Relaxed point defects in NiAs2 (Pa-3)

Each is one defect in a periodic cell, named by the atoms that it adds and removes. Nearby atoms may have rearranged, and its site needn't be the most stable one. Unless it was free, the lattice is the bulk crystal's, which may come from another functional.

One interstitial H atom (As32HNi16), relaxed in LDA with the lattice free:
49
Lattice="5.6807 5.6674 5.667 -5.6672 5.6676 -5.6807 -5.6544 5.6538 5.6541" pbc="T T T"
As -3.54 7.721 -3.497
Ni -5.674 8.465 -2.86
As -7.802 9.166 -2.168
As -3.525 6.332 -0.726
As -4.961 9.175 -0.738
Ni -2.829 8.469 -0.032
Ni -5.667 11.306 -0.037
As -0.707 2.096 0.69
As -2.129 4.93 0.684
As -6.363 7.765 0.657
As -0.699 7.771 0.675
As -7.79 10.586 0.664
As -2.124 10.6 0.669
As 0.693 4.943 2.12
As -3.531 7.758 2.095
As -4.956 10.595 2.084
As 0.709 10.588 2.101
As -3.524 13.428 2.095
Ni -2.831 5.636 2.815
Ni -5.666 8.452 2.776
Ni -0.002 8.467 2.813
Ni -8.483 11.266 2.798
Ni -2.825 11.299 2.8
Ni -5.654 14.129 2.795
As -0.708 6.344 3.521
As -7.796 9.148 3.496
As -2.137 9.171 3.5
As -6.356 11.994 3.494
As -0.691 11.998 3.501
As -7.78 14.835 3.494
As 2.138 6.336 4.948
As -5.023 9.164 4.884
As 0.718 9.168 4.935
As -3.531 11.997 4.927
As -4.95 14.827 4.924
As -3.535 6.323 4.95
Ni 2.846 8.465 5.645
Ni -5.662 11.297 5.628
Ni 0.037 11.303 5.629
Ni -2.819 14.125 5.629
Ni -5.649 16.958 5.625
Ni -2.837 8.475 5.651
As -0.687 7.773 6.348
As -2.071 10.658 6.34
H -3.709 9.326 6.519
As 0.729 10.592 7.772
As -3.525 13.419 7.761
Ni -2.815 11.297 8.474
As -0.682 11.992 9.171
